Relaxed structures from a DFT study of Zr on Si's site at the single Shockley stacking fault (4,2) on (0001) in SiC (P63mc)

They can include metastable forms and reference structures, such as a clean host or a free molecule. Learned potentials proposed many of the starting structures, and made any amorphous part.

A guest at one site (C144Si143Zr), relaxed in r2SCAN:
288
Lattice="9.2357 -5.3322 0 0 10.6644 0 -1.5393 -0.8887 30.214" pbc="T T T"
Si 4.618 -2.666 0.001
Si 7.696 -2.666 0.001
Si 0 0 0.001
Si 3.078 0 0.001
Si 6.157 0 0.001
Si 1.539 2.666 0.001
Si 4.617 2.666 0.001
Si 7.696 2.666 0.001
Si 0 5.332 0.001
Si 3.078 5.332 0.001
Si 6.157 5.332 0.001
Si 1.539 7.998 0.001
C 4.618 -2.666 1.893
C 7.696 -2.666 1.893
C 0 0 1.893
C 3.078 0 1.893
C 6.157 0 1.893
C 1.539 2.666 1.893
C 4.617 2.666 1.893
C 7.696 2.666 1.893
C 0 5.332 1.893
C 3.078 5.332 1.893
C 6.157 5.332 1.893
C 1.539 7.998 1.893
Si 6.157 -3.555 2.516
Si 1.539 -0.889 2.516
Si 4.618 -0.889 2.516
Si 7.696 -0.889 2.516
Si 0 1.777 2.516
Si 3.078 1.777 2.516
Si 6.157 1.777 2.516
Si 1.539 4.443 2.516
Si 4.618 4.443 2.516
Si 7.696 4.443 2.516
Si 0 7.109 2.516
Si 3.078 7.109 2.516
C 6.157 -3.555 4.403
C 1.539 -0.889 4.403
C 4.618 -0.889 4.402
C 7.696 -0.889 4.402
C 0 1.777 4.403
C 3.078 1.777 4.403
C 6.157 1.777 4.402
C 1.539 4.443 4.402
C 4.617 4.443 4.402
C 7.696 4.443 4.403
C 0 7.109 4.403
C 3.079 7.109 4.402
Si 7.696 -4.444 5.028
Si 3.079 -1.778 5.028
Si 6.157 -1.777 5.027
Si 1.539 0.888 5.028
Si 4.618 0.888 5.027
Si 7.696 0.889 5.027
Si 0 3.555 5.028
Si 3.078 3.555 5.027
Si 6.157 3.554 5.028
Si 1.54 6.221 5.027
Si 4.618 6.22 5.027
Si 0 8.887 5.028
C 7.696 -4.444 6.914
C 3.08 -1.778 6.914
C 6.158 -1.777 6.913
C 1.539 0.888 6.914
C 4.618 0.887 6.913
C 7.695 0.889 6.913
C 0 3.556 6.914
C 3.077 3.555 6.913
C 6.156 3.554 6.914
C 1.54 6.221 6.913
C 4.618 6.219 6.913
C 0 8.887 6.914
Si 4.621 -2.668 7.541
Si 7.696 -2.666 7.544
Si 0 0 7.545
Si 3.079 0 7.544
Si 6.157 0 7.545
Si 1.539 2.666 7.544
Si 4.614 2.664 7.541
Si 7.696 2.666 7.544
Si 0 5.336 7.541
Si 3.078 5.332 7.545
Si 6.157 5.332 7.544
Si 1.539 7.998 7.544
C 4.626 -2.671 9.43
C 7.698 -2.665 9.436
C 0 0 9.438
C 3.079 -0.002 9.436
C 6.157 0 9.44
C 1.538 2.667 9.436
C 4.61 2.661 9.43
C 7.695 2.667 9.436
C 0 5.341 9.43
C 3.079 5.332 9.44
C 6.157 5.33 9.436
C 1.541 7.999 9.436
Si 3.089 -1.784 10.048
Si 6.146 3.548 10.048
Si 0 3.567 10.048
Si 7.696 -4.444 10.06
Si 6.16 -1.779 10.062
Si 1.54 0.889 10.06
Si 4.615 0.886 10.063
Si 7.696 0.892 10.062
Si 3.075 3.553 10.063
Si 1.54 6.224 10.062
Si 4.621 6.219 10.063
Si 0 8.887 10.06
C 3.101 -1.791 11.923
C 6.134 3.541 11.922
C 0 3.581 11.923
C 7.698 -4.444 11.952
C 6.164 -1.779 11.952
C 1.538 0.888 11.952
C 4.613 0.883 11.952
C 7.695 0.895 11.952
C 3.072 3.553 11.952
C 1.541 6.228 11.952
C 4.623 6.216 11.952
C 0 8.888 11.952
Si 1.571 -0.907 12.548
Si 0 1.814 12.548
Si 7.665 4.425 12.548
Si 6.16 -3.557 12.582
Si 4.626 -0.895 12.579
Si 7.698 -0.879 12.579
Si 3.076 1.776 12.582
Si 6.148 1.773 12.579
Si 4.61 4.438 12.579
Si 1.538 4.453 12.579
Si 0 7.113 12.582
Si 3.088 7.105 12.579
C 1.716 -0.99 14.398
C 0 1.981 14.398
C 7.52 4.342 14.398
C 6.163 -3.558 14.474
C 4.65 -0.899 14.472
C 7.689 -0.856 14.472
C 3.072 1.774 14.474
C 6.133 1.754 14.472
C 4.586 4.434 14.472
C 1.547 4.476 14.472
C 0 7.117 14.474
C 3.103 7.086 14.472
Si 4.625 -2.671 15.103
Si 7.684 -2.622 15.096
Zr 0 0 15.11
Si 3.123 -0.012 15.096
Si 6.157 0 15.103
Si 7.664 2.633 15.096
Si 1.552 2.71 15.096
Si 4.611 2.662 15.103
Si 0 5.341 15.103
Si 3.079 5.332 15.103
Si 6.113 5.32 15.096
Si 1.572 7.965 15.096
C 4.618 -2.667 16.995
C 7.697 -2.666 16.995
C 3.078 -0.001 16.995
C 6.157 0 16.995
C 1.539 2.666 16.995
C 4.617 2.666 16.995
C 7.696 2.667 16.995
C 0 5.333 16.995
C 3.079 5.332 16.995
C 6.158 5.332 16.995
C 1.54 7.999 16.995
C 0 0 17.223
Si 3.079 -1.778 17.631
Si 6.156 -1.776 17.629
Si 4.62 0.889 17.629
Si 7.695 0.887 17.629
Si 0 3.555 17.631
Si 3.08 3.556 17.629
Si 6.157 3.555 17.631
Si 1.54 6.219 17.629
Si 4.616 6.221 17.629
Si 7.68 -4.434 17.676
Si 1.556 0.898 17.676
Si 0 8.867 17.676
C 3.076 -1.776 19.527
C 6.155 -1.776 19.525
C 4.62 0.889 19.525
C 7.696 0.886 19.525
C 0 3.552 19.527
C 3.08 3.556 19.525
C 6.159 3.556 19.527
C 1.54 6.218 19.525
C 4.615 6.222 19.525
C 7.678 -4.433 19.56
C 1.558 0.899 19.56
C 0 8.866 19.56
Si 6.157 0 20.15
Si 3.079 5.332 20.15
Si 4.617 -2.666 20.15
Si 7.692 -2.66 20.163
Si 0 0 20.15
Si 3.086 0 20.163
Si 1.544 2.673 20.163
Si 4.619 2.667 20.15
Si 7.693 2.659 20.163
Si 0 5.331 20.15
Si 6.149 5.333 20.163
Si 1.543 7.991 20.163
C 4.619 -2.667 22.038
C 7.696 -2.662 22.046
C 0 0 22.04
C 3.082 -0.002 22.046
C 6.157 0 22.038
C 1.539 2.671 22.046
C 4.617 2.665 22.038
C 7.692 2.664 22.046
C 0 5.333 22.038
C 3.078 5.332 22.038
C 6.153 5.33 22.046
C 1.543 7.996 22.046
Si 6.157 -3.555 22.672
Si 1.54 -0.889 22.672
Si 4.62 -0.89 22.673
Si 7.697 -0.886 22.673
Si 0 1.778 22.672
Si 3.079 1.777 22.672
Si 6.154 1.776 22.673
Si 1.539 4.446 22.673
Si 4.615 4.442 22.673
Si 7.696 4.443 22.672
Si 0 7.109 22.672
Si 3.081 7.108 22.673
C 6.157 -3.555 24.564
C 1.539 -0.889 24.564
C 4.619 -0.89 24.565
C 7.696 -0.887 24.565
C 0 1.778 24.564
C 3.078 1.777 24.564
C 6.155 1.777 24.565
C 1.539 4.445 24.565
C 4.616 4.442 24.565
C 7.696 4.443 24.564
C 0 7.11 24.564
C 3.08 7.109 24.565
Si 4.618 -2.667 25.188
Si 7.696 -2.666 25.187
Si 0 0 25.187
Si 3.079 -0.001 25.187
Si 6.157 0 25.189
Si 1.539 2.667 25.187
Si 4.617 2.666 25.188
Si 7.696 2.666 25.187
Si 0 5.333 25.188
Si 3.078 5.332 25.189
Si 6.156 5.332 25.187
Si 1.54 7.998 25.187
C 4.618 -2.666 27.074
C 7.696 -2.666 27.073
C 0 0 27.073
C 3.078 0 27.073
C 6.157 0 27.075
C 1.539 2.666 27.073
C 4.617 2.666 27.074
C 7.696 2.666 27.073
C 0 5.332 27.074
C 3.078 5.332 27.075
C 6.157 5.332 27.073
C 1.539 7.998 27.073
Si 7.696 -4.444 27.699
Si 3.078 -1.778 27.699
Si 6.157 -1.778 27.699
Si 1.539 0.889 27.699
Si 4.617 0.888 27.699
Si 7.696 0.889 27.699
Si 0 3.555 27.699
Si 3.078 3.555 27.699
Si 6.157 3.555 27.699
Si 1.539 6.221 27.699
Si 4.618 6.221 27.699
Si 0 8.887 27.699
C 7.696 -4.444 29.585
C 3.078 -1.778 29.585
C 6.157 -1.778 29.585
C 1.539 0.888 29.585
C 4.617 0.888 29.585
C 7.696 0.889 29.585
C 0 3.555 29.585
C 3.078 3.554 29.585
C 6.157 3.555 29.585
C 1.539 6.221 29.585
C 4.618 6.221 29.585
C 0 8.887 29.585

A guest at one site (C144Si143Zr), relaxed in r2SCAN:
288
Lattice="9.2357 -5.3322 0 0 10.6644 0 -1.5393 -0.8887 30.214" pbc="T T T"
Si 4.619 -2.667 0.005
Si 7.697 -2.667 0.005
Si 0.001 -0.001 0.004
Si 3.079 -0.001 0.004
Si 6.158 -0.001 0.004
Si 1.54 2.665 0.004
Si 4.619 2.665 0.004
Si 7.697 2.665 0.005
Si 0.001 5.331 0.005
Si 3.079 5.331 0.004
Si 6.158 5.331 0.005
Si 1.54 7.997 0.005
C 4.619 -2.667 1.896
C 7.697 -2.667 1.896
C 0.001 -0.001 1.896
C 3.079 -0.001 1.896
C 6.158 -0.001 1.896
C 1.54 2.665 1.896
C 4.619 2.665 1.896
C 7.697 2.665 1.896
C 0.001 5.331 1.896
C 3.079 5.331 1.896
C 6.158 5.331 1.896
C 1.54 7.998 1.896
Si 6.158 -3.556 2.52
Si 1.54 -0.889 2.52
Si 4.619 -0.889 2.519
Si 7.697 -0.889 2.52
Si 0.001 1.777 2.52
Si 3.079 1.777 2.519
Si 6.158 1.777 2.52
Si 1.54 4.443 2.519
Si 4.619 4.443 2.52
Si 7.697 4.443 2.52
Si 0.001 7.109 2.52
Si 3.079 7.109 2.52
C 6.158 -3.555 4.406
C 1.54 -0.889 4.406
C 4.619 -0.889 4.405
C 7.697 -0.889 4.406
C 0.001 1.777 4.406
C 3.079 1.777 4.406
C 6.158 1.777 4.406
C 1.54 4.443 4.405
C 4.619 4.443 4.406
C 7.697 4.443 4.406
C 0.001 7.109 4.406
C 3.079 7.109 4.406
Si 7.697 -4.444 5.031
Si 3.08 -1.778 5.031
Si 6.158 -1.778 5.031
Si 1.54 0.888 5.031
Si 4.619 0.888 5.031
Si 7.697 0.888 5.031
Si 0.001 3.554 5.031
Si 3.079 3.554 5.031
Si 6.158 3.554 5.031
Si 1.54 6.22 5.031
Si 4.619 6.22 5.031
Si 0.001 8.887 5.031
C 7.697 -4.444 6.917
C 3.08 -1.778 6.917
C 6.158 -1.778 6.917
C 1.54 0.888 6.917
C 4.619 0.888 6.917
C 7.697 0.888 6.917
C 0.001 3.555 6.917
C 3.079 3.555 6.917
C 6.158 3.554 6.917
C 1.54 6.221 6.917
C 4.618 6.22 6.917
C 0 8.887 6.917
Si 4.619 -2.667 7.548
Si 7.698 -2.667 7.546
Si 0.001 0 7.547
Si 3.079 0 7.547
Si 6.158 0 7.548
Si 1.54 2.666 7.547
Si 4.618 2.665 7.546
Si 7.697 2.665 7.548
Si 0 5.332 7.548
Si 3.079 5.332 7.548
Si 6.157 5.332 7.548
Si 1.54 7.999 7.546
C 4.619 -2.667 9.44
C 7.699 -2.668 9.436
C 0.001 0 9.439
C 3.079 0 9.439
C 6.158 -0.001 9.44
C 1.54 2.666 9.439
C 4.616 2.665 9.436
C 7.696 2.665 9.44
C 0.001 5.333 9.44
C 3.079 5.333 9.44
C 6.157 5.331 9.44
C 1.54 8 9.436
Si 7.697 -4.444 10.062
Si 3.079 -1.778 10.062
Si 6.161 -1.78 10.06
Si 1.54 0.888 10.063
Si 4.618 0.888 10.062
Si 7.697 0.888 10.065
Si 0.001 3.554 10.062
Si 3.079 3.554 10.062
Si 6.154 3.552 10.06
Si 1.54 6.225 10.06
Si 4.618 6.221 10.065
Si 0.001 8.887 10.062
C 7.697 -4.446 11.949
C 3.08 -1.777 11.949
C 6.166 -1.782 11.944
C 4.618 0.887 11.949
C 6.149 3.55 11.944
C 0.002 3.555 11.949
C 3.077 3.555 11.949
C 1.54 6.23 11.944
C -0.001 8.888 11.949
C 1.54 0.888 11.951
C 7.697 0.888 11.954
C 4.618 6.221 11.954
Si 6.161 -3.557 12.578
Si 1.54 -0.889 12.576
Si 4.629 -0.895 12.564
Si 7.7 -0.891 12.578
Si 0 1.777 12.576
Si 3.079 1.777 12.576
Si 6.155 1.775 12.578
Si 4.615 4.442 12.578
Si 7.686 4.437 12.564
Si 1.54 4.455 12.564
Si 0 7.113 12.578
Si 3.079 7.113 12.578
C 4.642 -0.903 14.438
C 7.674 4.43 14.438
C 1.54 4.47 14.438
C 6.163 -3.56 14.469
C 1.54 -0.887 14.469
C 7.704 -0.891 14.469
C 0.002 1.776 14.469
C 3.077 1.776 14.469
C 6.152 1.772 14.469
C 4.611 4.441 14.469
C -0.001 7.117 14.469
C 3.081 7.117 14.469
Si 4.628 -2.671 15.094
Si 7.7 -2.669 15.099
Si -0.032 -0.019 15.065
Si 3.112 -0.019 15.065
Si 6.166 -0.007 15.094
Si 1.54 2.703 15.065
Si 4.615 2.664 15.099
Si 7.687 2.661 15.094
Si 0.001 5.342 15.094
Si 3.078 5.342 15.094
Si 6.149 5.326 15.094
Si 1.54 8.002 15.099
C -0.178 -0.104 16.914
C 3.258 -0.104 16.914
C 1.54 2.872 16.914
C 4.645 -2.691 16.986
C 7.705 -2.672 16.992
C 6.192 -0.012 16.986
C 7.67 2.641 16.986
C 4.61 2.661 16.992
C 6.123 5.321 16.986
C -0.007 5.367 16.986
C 3.087 5.367 16.986
C 1.54 8.007 16.992
Si 7.651 -4.461 17.615
Si 3.116 -1.809 17.616
Si 6.167 -1.783 17.622
Zr 1.54 0.888 17.625
Si 4.663 0.871 17.615
Si 7.697 0.888 17.623
Si 6.148 3.549 17.622
Si -0.008 3.602 17.615
Si 3.087 3.602 17.616
Si 1.54 6.231 17.622
Si 4.618 6.22 17.623
Si -0.037 8.855 17.615
C 7.696 -4.449 19.52
C 3.083 -1.777 19.52
C 6.16 -1.779 19.519
C 4.62 0.883 19.52
C 7.697 0.888 19.521
C 0.004 3.557 19.52
C 3.076 3.557 19.52
C 6.156 3.553 19.519
C 1.54 6.222 19.519
C 4.618 6.22 19.521
C -0.004 8.887 19.52
C 1.54 0.888 19.729
Si 4.622 -2.668 20.149
Si 7.698 -2.668 20.144
Si 6.161 -0.004 20.149
Si 4.617 2.664 20.144
Si 7.693 2.664 20.149
Si 0.001 5.335 20.149
Si 3.078 5.335 20.149
Si 6.154 5.329 20.149
Si 1.54 7.999 20.144
Si -0.017 -0.011 20.194
Si 3.097 -0.011 20.194
Si 1.54 2.686 20.194
C 4.622 -2.668 22.038
C 7.699 -2.668 22.034
C 6.16 -0.004 22.038
C 4.616 2.664 22.035
C 7.693 2.665 22.038
C 0.002 5.335 22.038
C 3.078 5.335 22.038
C 6.155 5.329 22.038
C 1.54 8 22.035
C -0.016 -0.011 22.071
C 3.096 -0.011 22.071
C 1.54 2.684 22.071
Si 6.159 -3.558 22.669
Si 1.54 -0.892 22.68
Si 4.629 -0.896 22.685
Si 7.7 -0.89 22.669
Si -0.001 1.778 22.68
Si 3.081 1.777 22.68
Si 6.156 1.774 22.669
Si 4.615 4.442 22.669
Si 7.686 4.437 22.685
Si 1.54 4.455 22.685
Si -0.001 7.111 22.669
Si 3.08 7.111 22.669
C 6.159 -3.557 24.563
C 1.54 -0.891 24.57
C 4.624 -0.893 24.574
C 7.699 -0.89 24.563
C 0 1.777 24.57
C 3.08 1.777 24.57
C 6.157 1.775 24.563
C 1.54 4.449 24.574
C 4.616 4.442 24.563
C 7.691 4.439 24.574
C 0 7.11 24.563
C 3.08 7.11 24.563
Si 4.62 -2.669 25.191
Si 7.697 -2.667 25.19
Si -0.001 -0.002 25.191
Si 3.081 -0.002 25.191
Si 6.16 -0.002 25.191
Si 1.54 2.668 25.191
Si 4.619 2.665 25.19
Si 7.695 2.663 25.191
Si 0 5.334 25.191
Si 3.08 5.334 25.191
Si 6.155 5.331 25.191
Si 1.54 7.997 25.19
C 4.619 -2.668 27.077
C 7.696 -2.667 27.076
C 0 -0.001 27.077
C 3.08 -0.001 27.077
C 6.159 0 27.077
C 1.54 2.666 27.077
C 4.619 2.666 27.076
C 7.697 2.664 27.078
C 0 5.332 27.077
C 3.08 5.332 27.078
C 6.156 5.332 27.077
C 1.54 7.997 27.076
Si 7.697 -4.444 27.702
Si 3.079 -1.779 27.702
Si 6.158 -1.778 27.702
Si 1.54 0.888 27.702
Si 4.619 0.888 27.702
Si 7.697 0.888 27.704
Si 0 3.554 27.702
Si 3.08 3.554 27.702
Si 6.158 3.554 27.702
Si 1.54 6.22 27.702
Si 4.619 6.22 27.704
Si 0.001 8.886 27.702
C 7.697 -4.444 29.588
C 3.079 -1.778 29.588
C 6.158 -1.778 29.588
C 1.54 0.888 29.588
C 4.619 0.888 29.588
C 7.697 0.888 29.59
C 0.001 3.554 29.588
C 3.08 3.554 29.588
C 6.158 3.554 29.588
C 1.54 6.22 29.588
C 4.619 6.22 29.59
C 0.001 8.886 29.588

A guest at one site (C144Si143Zr), relaxed in r2SCAN:
288
Lattice="9.2357 -5.3322 0 0 10.6644 0 -1.5393 -0.8887 30.214" pbc="T T T"
Si 4.618 -2.666 -0.003
Si 7.697 -2.666 -0.003
Si 0 0 -0.002
Si 3.078 0 -0.002
Si 6.157 0 -0.002
Si 1.539 2.666 -0.002
Si 4.618 2.666 -0.002
Si 7.696 2.666 -0.003
Si 0 5.332 -0.003
Si 3.079 5.332 -0.002
Si 6.157 5.332 -0.003
Si 1.539 7.998 -0.003
C 4.618 -2.666 1.888
C 7.697 -2.667 1.888
C 0 0 1.89
C 3.079 0 1.89
C 6.157 0 1.89
C 1.539 2.666 1.89
C 4.618 2.666 1.89
C 7.696 2.666 1.888
C 0 5.331 1.888
C 3.079 5.332 1.89
C 6.157 5.331 1.888
C 1.54 7.998 1.888
Si 6.157 -3.555 2.51
Si 1.539 -0.889 2.513
Si 4.618 -0.889 2.513
Si 7.697 -0.889 2.512
Si 0 1.777 2.513
Si 3.079 1.777 2.514
Si 6.157 1.777 2.513
Si 1.539 4.443 2.513
Si 4.618 4.443 2.513
Si 7.696 4.443 2.512
Si 0 7.109 2.51
Si 3.079 7.11 2.512
C 6.157 -3.555 4.394
C 1.539 -0.889 4.4
C 4.618 -0.889 4.4
C 7.697 -0.889 4.398
C 0 1.777 4.4
C 3.079 1.777 4.401
C 6.157 1.777 4.4
C 1.539 4.443 4.4
C 4.618 4.443 4.4
C 7.696 4.443 4.398
C 0 7.109 4.394
C 3.079 7.11 4.398
Si 7.694 -4.443 5.022
Si 3.079 -1.778 5.026
Si 6.158 -1.78 5.022
Si 1.539 0.888 5.026
Si 4.618 0.888 5.026
Si 7.699 0.889 5.022
Si 0 3.554 5.026
Si 3.079 3.555 5.026
Si 6.157 3.554 5.026
Si 1.538 6.222 5.022
Si 4.62 6.222 5.022
Si -0.001 8.884 5.022
C 7.691 -4.444 6.906
C 3.079 -1.777 6.913
C 6.159 -1.782 6.906
C 1.537 0.887 6.914
C 4.62 0.887 6.914
C 7.701 0.889 6.906
C 0 3.554 6.913
C 3.079 3.557 6.914
C 6.157 3.554 6.913
C 1.537 6.225 6.906
C 4.621 6.225 6.906
C -0.002 8.882 6.906
Si 4.62 -2.664 7.543
Si 7.698 -2.669 7.543
Si -0.011 -0.006 7.53
Si 3.079 -0.001 7.543
Si 6.168 -0.006 7.53
Si 1.539 2.666 7.543
Si 4.619 2.666 7.543
Si 7.695 2.663 7.543
Si 0.003 5.332 7.543
Si 3.079 5.344 7.53
Si 6.154 5.332 7.543
Si 1.538 8 7.543
C 4.621 -2.659 9.438
C 7.701 -2.672 9.438
C -0.024 -0.014 9.41
C 3.079 0.001 9.44
C 6.181 -0.014 9.41
C 1.541 2.665 9.44
C 4.616 2.665 9.44
C 7.692 2.66 9.438
C 0.007 5.331 9.438
C 6.15 5.331 9.438
C 3.079 5.359 9.41
C 1.536 8.005 9.438
Si 1.507 0.87 10.033
Si 4.65 0.87 10.033
Si 3.079 3.592 10.033
Si 7.688 -4.45 10.064
Si 3.079 -1.775 10.066
Si 6.166 -1.782 10.064
Si 7.705 0.883 10.064
Si 0.003 3.553 10.066
Si 6.155 3.553 10.066
Si 1.54 6.231 10.064
Si 4.617 6.231 10.064
Si -0.009 8.882 10.064
C 1.361 0.786 11.883
C 4.795 0.786 11.883
C 3.079 3.76 11.883
C 7.664 -4.453 11.956
C 3.079 -1.77 11.957
C 6.182 -1.801 11.956
C 7.729 0.879 11.956
C 0.006 3.551 11.957
C 6.151 3.551 11.957
C 1.531 6.254 11.956
C 4.626 6.254 11.957
C -0.025 8.863 11.956
Si 6.157 -3.555 12.588
Si 1.507 -0.922 12.581
Si 4.65 -0.922 12.581
Si 7.704 -0.893 12.587
Si -0.045 1.766 12.581
Zr 3.078 1.777 12.591
Si 6.202 1.766 12.581
Si 7.689 4.439 12.587
Si 1.527 4.488 12.581
Si 4.63 4.488 12.581
Si 0 7.109 12.588
Si 3.078 7.118 12.587
C 6.157 -3.555 14.482
C 1.539 -0.889 14.48
C 4.617 -0.889 14.48
C 7.697 -0.889 14.479
C 0 1.777 14.48
C 6.157 1.777 14.48
C 1.539 4.443 14.48
C 4.618 4.443 14.48
C 7.696 4.443 14.479
C 0 7.109 14.482
C 3.078 7.11 14.479
C 3.078 1.777 14.704
Si 4.617 -2.668 15.11
Si 7.694 -2.665 15.11
Si 0 0 15.109
Si 6.157 0 15.109
Si 7.698 2.667 15.11
Si -0.002 5.333 15.11
Si 3.078 5.332 15.109
Si 6.159 5.333 15.11
Si 1.539 7.996 15.11
Si 3.078 -0.018 15.156
Si 1.523 2.675 15.156
Si 4.633 2.675 15.156
C 4.617 -2.669 17
C 7.694 -2.664 17
C 0.001 0.001 16.999
C 3.078 -0.021 17.034
C 6.156 0 16.999
C 1.521 2.676 17.034
C 4.636 2.676 17.034
C 7.698 2.668 17
C -0.003 5.333 17
C 3.078 5.331 16.999
C 6.16 5.333 17
C 1.54 7.995 17
Si 7.697 -4.441 17.631
Si 3.078 -1.79 17.648
Si 6.154 -1.778 17.631
Si 1.537 0.887 17.642
Si 4.619 0.887 17.642
Si 7.695 0.891 17.631
Si -0.011 3.561 17.648
Si 3.078 3.557 17.642
Si 6.168 3.561 17.648
Si 1.537 6.219 17.631
Si 4.619 6.219 17.631
Si 0.002 8.887 17.631
C 7.697 -4.442 19.526
C 3.078 -1.785 19.536
C 6.155 -1.778 19.526
C 1.538 0.888 19.532
C 4.618 0.888 19.532
C 7.695 0.89 19.526
C -0.007 3.558 19.536
C 3.078 3.555 19.532
C 6.163 3.558 19.536
C 1.538 6.219 19.526
C 4.619 6.219 19.526
C 0.002 8.887 19.526
Si 4.618 -2.669 20.154
Si 7.693 -2.666 20.154
Si -0.001 0 20.152
Si 3.078 -0.003 20.153
Si 6.157 0 20.152
Si 1.537 2.667 20.153
Si 4.62 2.667 20.153
Si 7.699 2.667 20.154
Si -0.002 5.334 20.154
Si 3.078 5.332 20.152
Si 6.159 5.334 20.154
Si 1.538 7.995 20.154
C 4.619 -2.667 22.039
C 7.695 -2.667 22.039
C -0.001 -0.001 22.038
C 3.078 -0.001 22.038
C 6.157 -0.001 22.038
C 1.538 2.666 22.038
C 4.618 2.666 22.038
C 7.697 2.665 22.039
C -0.001 5.333 22.039
C 3.078 5.333 22.038
C 6.157 5.333 22.039
C 1.538 7.997 22.039
Si 6.157 -3.555 22.671
Si 1.539 -0.889 22.668
Si 4.618 -0.889 22.668
Si 7.696 -0.889 22.669
Si -0.001 1.777 22.668
Si 3.078 1.777 22.668
Si 6.157 1.777 22.668
Si 1.539 4.444 22.668
Si 4.618 4.444 22.668
Si 7.696 4.443 22.669
Si 0 7.109 22.671
Si 3.078 7.11 22.669
C 6.157 -3.555 24.562
C 1.539 -0.889 24.56
C 4.618 -0.889 24.56
C 7.696 -0.889 24.561
C 0 1.777 24.56
C 3.078 1.777 24.56
C 6.157 1.777 24.56
C 1.539 4.443 24.56
C 4.618 4.443 24.56
C 7.696 4.443 24.561
C 0 7.109 24.562
C 3.078 7.109 24.561
Si 4.618 -2.666 25.184
Si 7.696 -2.666 25.184
Si 0 0 25.184
Si 3.078 0 25.183
Si 6.157 0 25.184
Si 1.539 2.666 25.183
Si 4.618 2.666 25.183
Si 7.696 2.666 25.184
Si 0 5.332 25.184
Si 3.078 5.332 25.184
Si 6.157 5.332 25.184
Si 1.539 7.998 25.184
C 4.618 -2.666 27.07
C 7.696 -2.666 27.07
C 0 0 27.07
C 3.078 0 27.07
C 6.157 0 27.07
C 1.539 2.666 27.07
C 4.618 2.666 27.07
C 7.696 2.666 27.07
C 0 5.332 27.07
C 3.078 5.332 27.07
C 6.157 5.332 27.07
C 1.539 7.998 27.07
Si 7.696 -4.444 27.695
Si 3.078 -1.778 27.695
Si 6.157 -1.778 27.695
Si 1.539 0.888 27.695
Si 4.618 0.888 27.695
Si 7.696 0.888 27.695
Si 0 3.554 27.695
Si 3.078 3.554 27.695
Si 6.157 3.554 27.695
Si 1.539 6.221 27.695
Si 4.618 6.221 27.695
Si 0 8.887 27.695
C 7.697 -4.444 29.581
C 3.078 -1.777 29.581
C 6.157 -1.778 29.581
C 1.539 0.888 29.582
C 4.618 0.888 29.581
C 7.696 0.888 29.581
C 0 3.554 29.581
C 3.078 3.554 29.581
C 6.157 3.554 29.581
C 1.539 6.22 29.581
C 4.618 6.221 29.581
C 0 8.887 29.581
